Relaxed structures from a DFT study of NiAl (Pm-3m); under a constant hydrostatic pressure of 4 GPa, in tension along [100]

They can include metastable forms, forms that only their symmetry keeps from distorting, and reference structures, such as a clean host or a free molecule. Many lattices were held, and may come from another functional.

The crystal (NiAl), relaxed in r2SCAN with the lattice free, under a hydrostatic pressure of 4 GPa:
{"group": "Pm-3m", "cell": {"a": 2.84}, "sites": [["Al", "1b", 0.5, 0.5, 0.5], ["Ni", "1a", 0, 0, 0]]}

The crystal (NiAl), relaxed in r2SCAN with its tensile strain held at 1% and its other strains free, under a hydrostatic pressure of 4 GPa:
{"group": "P4/mmm", "cell": {"a": 2.829, "c": 2.869}, "sites": [["Al", "1d", 0.5, 0.5, 0.5], ["Ni", "1a", 0, 0, 0]]}

The crystal (NiAl), relaxed in r2SCAN with its tensile strain held at 2.5% and its other strains free, under a hydrostatic pressure of 4 GPa:
{"group": "P4/mmm", "cell": {"a": 2.812, "c": 2.911}, "sites": [["Al", "1d", 0.5, 0.5, 0.5], ["Ni", "1a", 0, 0, 0]]}

The crystal (NiAl), relaxed in r2SCAN with its tensile strain held at 5% and its other strains free, under a hydrostatic pressure of 4 GPa:
{"group": "P4/mmm", "cell": {"a": 2.785, "c": 2.982}, "sites": [["Al", "1d", 0.5, 0.5, 0.5], ["Ni", "1a", 0, 0, 0]]}

The crystal (NiAl), relaxed in r2SCAN with its tensile strain held at 7.5% and its other strains free, under a hydrostatic pressure of 4 GPa:
{"group": "P4/mmm", "cell": {"a": 2.759, "c": 3.053}, "sites": [["Al", "1d", 0.5, 0.5, 0.5], ["Ni", "1a", 0, 0, 0]]}

The crystal (NiAl), relaxed in r2SCAN with its tensile strain held at 10% and its other strains free, under a hydrostatic pressure of 4 GPa:
{"group": "P4/mmm", "cell": {"a": 2.732, "c": 3.124}, "sites": [["Al", "1d", 0.5, 0.5, 0.5], ["Ni", "1a", 0, 0, 0]]}

The crystal (NiAl), relaxed in r2SCAN with its tensile strain held at 12.5% and its other strains free, under a hydrostatic pressure of 4 GPa:
{"group": "P4/mmm", "cell": {"a": 2.707, "c": 3.195}, "sites": [["Al", "1d", 0.5, 0.5, 0.5], ["Ni", "1a", 0, 0, 0]]}

The crystal (NiAl), relaxed in r2SCAN with its tensile strain held at 15% and its other strains free, under a hydrostatic pressure of 4 GPa:
{"group": "P4/mmm", "cell": {"a": 2.682, "c": 3.266}, "sites": [["Al", "1d", 0.5, 0.5, 0.5], ["Ni", "1a", 0, 0, 0]]}

The crystal (NiAl), relaxed in r2SCAN with its tensile strain held at 17.5% and its other strains free, under a hydrostatic pressure of 4 GPa:
{"group": "P4/mmm", "cell": {"a": 2.658, "c": 3.337}, "sites": [["Al", "1d", 0.5, 0.5, 0.5], ["Ni", "1a", 0, 0, 0]]}

The crystal (NiAl), relaxed in r2SCAN with its tensile strain held at 20% and its other strains free, under a hydrostatic pressure of 4 GPa:
{"group": "P4/mmm", "cell": {"a": 2.636, "c": 3.408}, "sites": [["Al", "1d", 0.5, 0.5, 0.5], ["Ni", "1a", 0, 0, 0]]}

The crystal (NiAl), relaxed in r2SCAN with its tensile strain held at 22.5% and its other strains free, under a hydrostatic pressure of 4 GPa:
{"group": "P4/mmm", "cell": {"a": 2.614, "c": 3.479}, "sites": [["Al", "1d", 0.5, 0.5, 0.5], ["Ni", "1a", 0, 0, 0]]}

The crystal (NiAl), relaxed in r2SCAN with its tensile strain held at 25% and its other strains free, under a hydrostatic pressure of 4 GPa:
{"group": "P4/mmm", "cell": {"a": 2.595, "c": 3.55}, "sites": [["Al", "1d", 0.5, 0.5, 0.5], ["Ni", "1a", 0, 0, 0]]}

The crystal (NiAl), relaxed in r2SCAN with its tensile strain held at 27.5% and its other strains free, under a hydrostatic pressure of 4 GPa:
{"group": "P4/mmm", "cell": {"a": 2.579, "c": 3.621}, "sites": [["Al", "1d", 0.5, 0.5, 0.5], ["Ni", "1a", 0, 0, 0]]}

The crystal (NiAl), relaxed in r2SCAN with its tensile strain held at 30% and its other strains free, under a hydrostatic pressure of 4 GPa:
{"group": "P4/mmm", "cell": {"a": 2.565, "c": 3.692}, "sites": [["Al", "1d", 0.5, 0.5, 0.5], ["Ni", "1a", 0, 0, 0]]}

The crystal (NiAl), relaxed in r2SCAN with its tensile strain held at 32.5% and its other strains free, under a hydrostatic pressure of 4 GPa:
{"group": "P4/mmm", "cell": {"a": 2.555, "c": 3.763}, "sites": [["Al", "1d", 0.5, 0.5, 0.5], ["Ni", "1a", 0, 0, 0]]}

The crystal (NiAl), relaxed in r2SCAN with its tensile strain held at 35% and its other strains free, under a hydrostatic pressure of 4 GPa:
{"group": "P4/mmm", "cell": {"a": 2.547, "c": 3.834}, "sites": [["Al", "1d", 0.5, 0.5, 0.5], ["Ni", "1a", 0, 0, 0]]}

The crystal (NiAl), relaxed in r2SCAN with its tensile strain held at 37.5% and its other strains free, under a hydrostatic pressure of 4 GPa:
{"group": "P4/mmm", "cell": {"a": 2.539, "c": 3.905}, "sites": [["Al", "1d", 0.5, 0.5, 0.5], ["Ni", "1a", 0, 0, 0]]}

The crystal (NiAl), relaxed in r2SCAN with its tensile strain held at 40% and its other strains free, under a hydrostatic pressure of 4 GPa:
{"group": "P4/mmm", "cell": {"a": 2.533, "c": 3.976}, "sites": [["Al", "1d", 0.5, 0.5, 0.5], ["Ni", "1a", 0, 0, 0]]}

The crystal (NiAl), relaxed in r2SCAN with its tensile strain held at 42.5% and its other strains free, under a hydrostatic pressure of 4 GPa:
{"group": "P4/mmm", "cell": {"a": 2.528, "c": 4.047}, "sites": [["Al", "1d", 0.5, 0.5, 0.5], ["Ni", "1a", 0, 0, 0]]}

The crystal (NiAl), relaxed in r2SCAN with its tensile strain held at 45% and its other strains free, under a hydrostatic pressure of 4 GPa:
{"group": "P4/mmm", "cell": {"a": 2.523, "c": 4.118}, "sites": [["Al", "1d", 0.5, 0.5, 0.5], ["Ni", "1a", 0, 0, 0]]}

The crystal (NiAl), relaxed in r2SCAN with its tensile strain held at 47.5% and its other strains free, under a hydrostatic pressure of 4 GPa:
{"group": "P4/mmm", "cell": {"a": 2.519, "c": 4.189}, "sites": [["Al", "1d", 0.5, 0.5, 0.5], ["Ni", "1a", 0, 0, 0]]}

The crystal (NiAl), relaxed in r2SCAN with its tensile strain held at 50% and its other strains free, under a hydrostatic pressure of 4 GPa:
{"group": "P4/mmm", "cell": {"a": 2.515, "c": 4.26}, "sites": [["Al", "1d", 0.5, 0.5, 0.5], ["Ni", "1a", 0, 0, 0]]}

The crystal (NiAl), relaxed in r2SCAN with its tensile strain held at 52.5% and its other strains free, under a hydrostatic pressure of 4 GPa:
{"group": "P4/mmm", "cell": {"a": 2.512, "c": 4.331}, "sites": [["Al", "1d", 0.5, 0.5, 0.5], ["Ni", "1a", 0, 0, 0]]}

The crystal (NiAl), relaxed in r2SCAN with its tensile strain held at 55% and its other strains free, under a hydrostatic pressure of 4 GPa:
{"group": "P4/mmm", "cell": {"a": 2.508, "c": 4.402}, "sites": [["Al", "1d", 0.5, 0.5, 0.5], ["Ni", "1a", 0, 0, 0]]}

The crystal (NiAl), relaxed in r2SCAN with its tensile strain held at 57.5% and its other strains free, under a hydrostatic pressure of 4 GPa:
{"group": "P4/mmm", "cell": {"a": 2.505, "c": 4.473}, "sites": [["Al", "1d", 0.5, 0.5, 0.5], ["Ni", "1a", 0, 0, 0]]}

The crystal (NiAl), relaxed in r2SCAN with its tensile strain held at 60% and its other strains free, under a hydrostatic pressure of 4 GPa:
{"group": "P4/mmm", "cell": {"a": 2.502, "c": 4.544}, "sites": [["Al", "1d", 0.5, 0.5, 0.5], ["Ni", "1a", 0, 0, 0]]}

The crystal (NiAl), relaxed in r2SCAN with its tensile strain held at 65% and its other strains free, under a hydrostatic pressure of 4 GPa:
{"group": "P4/mmm", "cell": {"a": 2.496, "c": 4.686}, "sites": [["Al", "1d", 0.5, 0.5, 0.5], ["Ni", "1a", 0, 0, 0]]}

The crystal (NiAl), relaxed in r2SCAN with its tensile strain held at 67.5% and its other strains free, under a hydrostatic pressure of 4 GPa:
{"group": "P4/mmm", "cell": {"a": 2.493, "c": 4.757}, "sites": [["Al", "1d", 0.5, 0.5, 0.5], ["Ni", "1a", 0, 0, 0]]}

The crystal (NiAl), relaxed in r2SCAN with its tensile strain held at 70% and its other strains free, under a hydrostatic pressure of 4 GPa:
{"group": "P4/mmm", "cell": {"a": 2.49, "c": 4.828}, "sites": [["Al", "1d", 0.5, 0.5, 0.5], ["Ni", "1a", 0, 0, 0]]}

The crystal (NiAl), relaxed in r2SCAN with its tensile strain held at 62.5% and its other strains free, under a hydrostatic pressure of 4 GPa:
{"group": "P4/mmm", "cell": {"a": 2.5, "c": 4.615}, "sites": [["Al", "1d", 0.5, 0.5, 0.5], ["Ni", "1a", 0, 0, 0]]}

The crystal (NiAl), relaxed in PBEsol with the lattice free, under a hydrostatic pressure of 4 GPa:
{"group": "Pm-3m", "cell": {"a": 2.843}, "sites": [["Al", "1b", 0.5, 0.5, 0.5], ["Ni", "1a", 0, 0, 0]]}

The crystal (NiAl), relaxed in PBEsol with its tensile strain held at 1% and its other strains free, under a hydrostatic pressure of 4 GPa:
{"group": "P4/mmm", "cell": {"a": 2.832, "c": 2.872}, "sites": [["Al", "1d", 0.5, 0.5, 0.5], ["Ni", "1a", 0, 0, 0]]}

The crystal (NiAl), relaxed in PBEsol with its tensile strain held at 2.5% and its other strains free, under a hydrostatic pressure of 4 GPa:
{"group": "P4/mmm", "cell": {"a": 2.815, "c": 2.914}, "sites": [["Al", "1d", 0.5, 0.5, 0.5], ["Ni", "1a", 0, 0, 0]]}

The crystal (NiAl), relaxed in PBEsol with its tensile strain held at 5% and its other strains free, under a hydrostatic pressure of 4 GPa:
{"group": "P4/mmm", "cell": {"a": 2.787, "c": 2.985}, "sites": [["Al", "1d", 0.5, 0.5, 0.5], ["Ni", "1a", 0, 0, 0]]}

The crystal (NiAl), relaxed in PBEsol with its tensile strain held at 7.5% and its other strains free, under a hydrostatic pressure of 4 GPa:
{"group": "P4/mmm", "cell": {"a": 2.76, "c": 3.056}, "sites": [["Al", "1d", 0.5, 0.5, 0.5], ["Ni", "1a", 0, 0, 0]]}

The crystal (NiAl), relaxed in PBEsol with its tensile strain held at 10% and its other strains free, under a hydrostatic pressure of 4 GPa:
{"group": "P4/mmm", "cell": {"a": 2.734, "c": 3.128}, "sites": [["Al", "1d", 0.5, 0.5, 0.5], ["Ni", "1a", 0, 0, 0]]}

The crystal (NiAl), relaxed in PBEsol with its tensile strain held at 12.5% and its other strains free, under a hydrostatic pressure of 4 GPa:
{"group": "P4/mmm", "cell": {"a": 2.708, "c": 3.199}, "sites": [["Al", "1d", 0.5, 0.5, 0.5], ["Ni", "1a", 0, 0, 0]]}

The crystal (NiAl), relaxed in PBEsol with its tensile strain held at 15% and its other strains free, under a hydrostatic pressure of 4 GPa:
{"group": "P4/mmm", "cell": {"a": 2.684, "c": 3.27}, "sites": [["Al", "1d", 0.5, 0.5, 0.5], ["Ni", "1a", 0, 0, 0]]}

The crystal (NiAl), relaxed in PBEsol with its tensile strain held at 17.5% and its other strains free, under a hydrostatic pressure of 4 GPa:
{"group": "P4/mmm", "cell": {"a": 2.661, "c": 3.341}, "sites": [["Al", "1d", 0.5, 0.5, 0.5], ["Ni", "1a", 0, 0, 0]]}

The crystal (NiAl), relaxed in PBEsol with its tensile strain held at 20% and its other strains free, under a hydrostatic pressure of 4 GPa:
{"group": "P4/mmm", "cell": {"a": 2.638, "c": 3.412}, "sites": [["Al", "1d", 0.5, 0.5, 0.5], ["Ni", "1a", 0, 0, 0]]}

The crystal (NiAl), relaxed in PBEsol with its tensile strain held at 22.5% and its other strains free, under a hydrostatic pressure of 4 GPa:
{"group": "P4/mmm", "cell": {"a": 2.616, "c": 3.483}, "sites": [["Al", "1d", 0.5, 0.5, 0.5], ["Ni", "1a", 0, 0, 0]]}

The crystal (NiAl), relaxed in PBEsol with its tensile strain held at 25% and its other strains free, under a hydrostatic pressure of 4 GPa:
{"group": "P4/mmm", "cell": {"a": 2.598, "c": 3.554}, "sites": [["Al", "1d", 0.5, 0.5, 0.5], ["Ni", "1a", 0, 0, 0]]}

The crystal (NiAl), relaxed in PBEsol with its tensile strain held at 27.5% and its other strains free, under a hydrostatic pressure of 4 GPa:
{"group": "P4/mmm", "cell": {"a": 2.58, "c": 3.625}, "sites": [["Al", "1d", 0.5, 0.5, 0.5], ["Ni", "1a", 0, 0, 0]]}

The crystal (NiAl), relaxed in PBEsol with its tensile strain held at 30% and its other strains free, under a hydrostatic pressure of 4 GPa:
{"group": "P4/mmm", "cell": {"a": 2.567, "c": 3.696}, "sites": [["Al", "1d", 0.5, 0.5, 0.5], ["Ni", "1a", 0, 0, 0]]}

The crystal (NiAl), relaxed in PBEsol with its tensile strain held at 32.5% and its other strains free, under a hydrostatic pressure of 4 GPa:
{"group": "P4/mmm", "cell": {"a": 2.557, "c": 3.767}, "sites": [["Al", "1d", 0.5, 0.5, 0.5], ["Ni", "1a", 0, 0, 0]]}

The crystal (NiAl), relaxed in PBEsol with its tensile strain held at 35% and its other strains free, under a hydrostatic pressure of 4 GPa:
{"group": "P4/mmm", "cell": {"a": 2.549, "c": 3.838}, "sites": [["Al", "1d", 0.5, 0.5, 0.5], ["Ni", "1a", 0, 0, 0]]}

The crystal (NiAl), relaxed in PBEsol with its tensile strain held at 37.5% and its other strains free, under a hydrostatic pressure of 4 GPa:
{"group": "P4/mmm", "cell": {"a": 2.54, "c": 3.909}, "sites": [["Al", "1d", 0.5, 0.5, 0.5], ["Ni", "1a", 0, 0, 0]]}

The crystal (NiAl), relaxed in PBEsol with its tensile strain held at 40% and its other strains free, under a hydrostatic pressure of 4 GPa:
{"group": "P4/mmm", "cell": {"a": 2.534, "c": 3.981}, "sites": [["Al", "1d", 0.5, 0.5, 0.5], ["Ni", "1a", 0, 0, 0]]}

The crystal (NiAl), relaxed in PBEsol with its tensile strain held at 42.5% and its other strains free, under a hydrostatic pressure of 4 GPa:
{"group": "P4/mmm", "cell": {"a": 2.529, "c": 4.052}, "sites": [["Al", "1d", 0.5, 0.5, 0.5], ["Ni", "1a", 0, 0, 0]]}

The crystal (NiAl), relaxed in PBEsol with its tensile strain held at 45% and its other strains free, under a hydrostatic pressure of 4 GPa:
{"group": "P4/mmm", "cell": {"a": 2.524, "c": 4.123}, "sites": [["Al", "1d", 0.5, 0.5, 0.5], ["Ni", "1a", 0, 0, 0]]}

The crystal (NiAl), relaxed in PBEsol with its tensile strain held at 47.5% and its other strains free, under a hydrostatic pressure of 4 GPa:
{"group": "P4/mmm", "cell": {"a": 2.52, "c": 4.194}, "sites": [["Al", "1d", 0.5, 0.5, 0.5], ["Ni", "1a", 0, 0, 0]]}

The crystal (NiAl), relaxed in PBEsol with its tensile strain held at 50% and its other strains free, under a hydrostatic pressure of 4 GPa:
{"group": "P4/mmm", "cell": {"a": 2.516, "c": 4.265}, "sites": [["Al", "1d", 0.5, 0.5, 0.5], ["Ni", "1a", 0, 0, 0]]}

The crystal (NiAl), relaxed in PBEsol with its tensile strain held at 52.5% and its other strains free, under a hydrostatic pressure of 4 GPa:
{"group": "P4/mmm", "cell": {"a": 2.513, "c": 4.336}, "sites": [["Al", "1d", 0.5, 0.5, 0.5], ["Ni", "1a", 0, 0, 0]]}

The crystal (NiAl), relaxed in PBEsol with its tensile strain held at 55% and its other strains free, under a hydrostatic pressure of 4 GPa:
{"group": "P4/mmm", "cell": {"a": 2.508, "c": 4.407}, "sites": [["Al", "1d", 0.5, 0.5, 0.5], ["Ni", "1a", 0, 0, 0]]}

The crystal (NiAl), relaxed in PBEsol with its tensile strain held at 57.5% and its other strains free, under a hydrostatic pressure of 4 GPa:
{"group": "P4/mmm", "cell": {"a": 2.505, "c": 4.478}, "sites": [["Al", "1d", 0.5, 0.5, 0.5], ["Ni", "1a", 0, 0, 0]]}

The crystal (NiAl), relaxed in PBEsol with its tensile strain held at 62.5% and its other strains free, under a hydrostatic pressure of 4 GPa:
{"group": "P4/mmm", "cell": {"a": 2.498, "c": 4.62}, "sites": [["Al", "1d", 0.5, 0.5, 0.5], ["Ni", "1a", 0, 0, 0]]}

The crystal (NiAl), relaxed in PBEsol with its tensile strain held at 65% and its other strains free, under a hydrostatic pressure of 4 GPa:
{"group": "P4/mmm", "cell": {"a": 2.494, "c": 4.691}, "sites": [["Al", "1d", 0.5, 0.5, 0.5], ["Ni", "1a", 0, 0, 0]]}

The crystal (NiAl), relaxed in PBEsol with its tensile strain held at 67.5% and its other strains free, under a hydrostatic pressure of 4 GPa:
{"group": "P4/mmm", "cell": {"a": 2.491, "c": 4.762}, "sites": [["Al", "1d", 0.5, 0.5, 0.5], ["Ni", "1a", 0, 0, 0]]}

The crystal (NiAl), relaxed in PBEsol with its tensile strain held at 60% and its other strains free, under a hydrostatic pressure of 4 GPa:
{"group": "P4/mmm", "cell": {"a": 2.501, "c": 4.549}, "sites": [["Al", "1d", 0.5, 0.5, 0.5], ["Ni", "1a", 0, 0, 0]]}

The crystal (NiAl), relaxed in RPBE with the lattice free, under a hydrostatic pressure of 4 GPa:
{"group": "Pm-3m", "cell": {"a": 2.891}, "sites": [["Al", "1b", 0.5, 0.5, 0.5], ["Ni", "1a", 0, 0, 0]]}

The crystal (NiAl), relaxed in RPBE with its tensile strain held at 1% and its other strains free, under a hydrostatic pressure of 4 GPa:
{"group": "P4/mmm", "cell": {"a": 2.88, "c": 2.92}, "sites": [["Al", "1d", 0.5, 0.5, 0.5], ["Ni", "1a", 0, 0, 0]]}

The crystal (NiAl), relaxed in RPBE with its tensile strain held at 2.5% and its other strains free, under a hydrostatic pressure of 4 GPa:
{"group": "P4/mmm", "cell": {"a": 2.863, "c": 2.964}, "sites": [["Al", "1d", 0.5, 0.5, 0.5], ["Ni", "1a", 0, 0, 0]]}

The crystal (NiAl), relaxed in RPBE with its tensile strain held at 5% and its other strains free, under a hydrostatic pressure of 4 GPa:
{"group": "P4/mmm", "cell": {"a": 2.834, "c": 3.036}, "sites": [["Al", "1d", 0.5, 0.5, 0.5], ["Ni", "1a", 0, 0, 0]]}

The crystal (NiAl), relaxed in RPBE with its tensile strain held at 7.5% and its other strains free, under a hydrostatic pressure of 4 GPa:
{"group": "P4/mmm", "cell": {"a": 2.807, "c": 3.108}, "sites": [["Al", "1d", 0.5, 0.5, 0.5], ["Ni", "1a", 0, 0, 0]]}

The crystal (NiAl), relaxed in RPBE with its tensile strain held at 10% and its other strains free, under a hydrostatic pressure of 4 GPa:
{"group": "P4/mmm", "cell": {"a": 2.78, "c": 3.181}, "sites": [["Al", "1d", 0.5, 0.5, 0.5], ["Ni", "1a", 0, 0, 0]]}

The crystal (NiAl), relaxed in RPBE with its tensile strain held at 12.5% and its other strains free, under a hydrostatic pressure of 4 GPa:
{"group": "P4/mmm", "cell": {"a": 2.755, "c": 3.253}, "sites": [["Al", "1d", 0.5, 0.5, 0.5], ["Ni", "1a", 0, 0, 0]]}

The crystal (NiAl), relaxed in RPBE with its tensile strain held at 15% and its other strains free, under a hydrostatic pressure of 4 GPa:
{"group": "P4/mmm", "cell": {"a": 2.73, "c": 3.325}, "sites": [["Al", "1d", 0.5, 0.5, 0.5], ["Ni", "1a", 0, 0, 0]]}

The crystal (NiAl), relaxed in RPBE with its tensile strain held at 17.5% and its other strains free, under a hydrostatic pressure of 4 GPa:
{"group": "P4/mmm", "cell": {"a": 2.707, "c": 3.397}, "sites": [["Al", "1d", 0.5, 0.5, 0.5], ["Ni", "1a", 0, 0, 0]]}

The crystal (NiAl), relaxed in RPBE with its tensile strain held at 20% and its other strains free, under a hydrostatic pressure of 4 GPa:
{"group": "P4/mmm", "cell": {"a": 2.684, "c": 3.47}, "sites": [["Al", "1d", 0.5, 0.5, 0.5], ["Ni", "1a", 0, 0, 0]]}

The crystal (NiAl), relaxed in RPBE with its tensile strain held at 22.5% and its other strains free, under a hydrostatic pressure of 4 GPa:
{"group": "P4/mmm", "cell": {"a": 2.662, "c": 3.542}, "sites": [["Al", "1d", 0.5, 0.5, 0.5], ["Ni", "1a", 0, 0, 0]]}

The crystal (NiAl), relaxed in RPBE with its tensile strain held at 25% and its other strains free, under a hydrostatic pressure of 4 GPa:
{"group": "P4/mmm", "cell": {"a": 2.643, "c": 3.614}, "sites": [["Al", "1d", 0.5, 0.5, 0.5], ["Ni", "1a", 0, 0, 0]]}

The crystal (NiAl), relaxed in RPBE with its tensile strain held at 27.5% and its other strains free, under a hydrostatic pressure of 4 GPa:
{"group": "P4/mmm", "cell": {"a": 2.626, "c": 3.687}, "sites": [["Al", "1d", 0.5, 0.5, 0.5], ["Ni", "1a", 0, 0, 0]]}

The crystal (NiAl), relaxed in RPBE with its tensile strain held at 30% and its other strains free, under a hydrostatic pressure of 4 GPa:
{"group": "P4/mmm", "cell": {"a": 2.613, "c": 3.759}, "sites": [["Al", "1d", 0.5, 0.5, 0.5], ["Ni", "1a", 0, 0, 0]]}

The crystal (NiAl), relaxed in RPBE with its tensile strain held at 32.5% and its other strains free, under a hydrostatic pressure of 4 GPa:
{"group": "P4/mmm", "cell": {"a": 2.602, "c": 3.831}, "sites": [["Al", "1d", 0.5, 0.5, 0.5], ["Ni", "1a", 0, 0, 0]]}

The crystal (NiAl), relaxed in RPBE with its tensile strain held at 35% and its other strains free, under a hydrostatic pressure of 4 GPa:
{"group": "P4/mmm", "cell": {"a": 2.594, "c": 3.903}, "sites": [["Al", "1d", 0.5, 0.5, 0.5], ["Ni", "1a", 0, 0, 0]]}

The crystal (NiAl), relaxed in RPBE with its tensile strain held at 37.5% and its other strains free, under a hydrostatic pressure of 4 GPa:
{"group": "P4/mmm", "cell": {"a": 2.586, "c": 3.976}, "sites": [["Al", "1d", 0.5, 0.5, 0.5], ["Ni", "1a", 0, 0, 0]]}

The crystal (NiAl), relaxed in RPBE with its tensile strain held at 40% and its other strains free, under a hydrostatic pressure of 4 GPa:
{"group": "P4/mmm", "cell": {"a": 2.58, "c": 4.048}, "sites": [["Al", "1d", 0.5, 0.5, 0.5], ["Ni", "1a", 0, 0, 0]]}

The crystal (NiAl), relaxed in RPBE with its tensile strain held at 42.5% and its other strains free, under a hydrostatic pressure of 4 GPa:
{"group": "P4/mmm", "cell": {"a": 2.575, "c": 4.12}, "sites": [["Al", "1d", 0.5, 0.5, 0.5], ["Ni", "1a", 0, 0, 0]]}

The crystal (NiAl), relaxed in RPBE with its tensile strain held at 45% and its other strains free, under a hydrostatic pressure of 4 GPa:
{"group": "P4/mmm", "cell": {"a": 2.57, "c": 4.193}, "sites": [["Al", "1d", 0.5, 0.5, 0.5], ["Ni", "1a", 0, 0, 0]]}

The crystal (NiAl), relaxed in RPBE with its tensile strain held at 47.5% and its other strains free, under a hydrostatic pressure of 4 GPa:
{"group": "P4/mmm", "cell": {"a": 2.566, "c": 4.265}, "sites": [["Al", "1d", 0.5, 0.5, 0.5], ["Ni", "1a", 0, 0, 0]]}

The crystal (NiAl), relaxed in RPBE with its tensile strain held at 50% and its other strains free, under a hydrostatic pressure of 4 GPa:
{"group": "P4/mmm", "cell": {"a": 2.563, "c": 4.337}, "sites": [["Al", "1d", 0.5, 0.5, 0.5], ["Ni", "1a", 0, 0, 0]]}

The crystal (NiAl), relaxed in RPBE with its tensile strain held at 52.5% and its other strains free, under a hydrostatic pressure of 4 GPa:
{"group": "P4/mmm", "cell": {"a": 2.559, "c": 4.409}, "sites": [["Al", "1d", 0.5, 0.5, 0.5], ["Ni", "1a", 0, 0, 0]]}

The crystal (NiAl), relaxed in RPBE with its tensile strain held at 55% and its other strains free, under a hydrostatic pressure of 4 GPa:
{"group": "P4/mmm", "cell": {"a": 2.556, "c": 4.482}, "sites": [["Al", "1d", 0.5, 0.5, 0.5], ["Ni", "1a", 0, 0, 0]]}

The crystal (NiAl), relaxed in RPBE with its tensile strain held at 57.5% and its other strains free, under a hydrostatic pressure of 4 GPa:
{"group": "P4/mmm", "cell": {"a": 2.552, "c": 4.554}, "sites": [["Al", "1d", 0.5, 0.5, 0.5], ["Ni", "1a", 0, 0, 0]]}

The crystal (NiAl), relaxed in RPBE with its tensile strain held at 62.5% and its other strains free, under a hydrostatic pressure of 4 GPa:
{"group": "P4/mmm", "cell": {"a": 2.546, "c": 4.699}, "sites": [["Al", "1d", 0.5, 0.5, 0.5], ["Ni", "1a", 0, 0, 0]]}

The crystal (NiAl), relaxed in RPBE with its tensile strain held at 65% and its other strains free, under a hydrostatic pressure of 4 GPa:
{"group": "P4/mmm", "cell": {"a": 2.542, "c": 4.771}, "sites": [["Al", "1d", 0.5, 0.5, 0.5], ["Ni", "1a", 0, 0, 0]]}

The crystal (NiAl), relaxed in RPBE with its tensile strain held at 67.5% and its other strains free, under a hydrostatic pressure of 4 GPa:
{"group": "P4/mmm", "cell": {"a": 2.539, "c": 4.843}, "sites": [["Al", "1d", 0.5, 0.5, 0.5], ["Ni", "1a", 0, 0, 0]]}

The crystal (NiAl), relaxed in RPBE with its tensile strain held at 60% and its other strains free, under a hydrostatic pressure of 4 GPa:
{"group": "P4/mmm", "cell": {"a": 2.549, "c": 4.626}, "sites": [["Al", "1d", 0.5, 0.5, 0.5], ["Ni", "1a", 0, 0, 0]]}
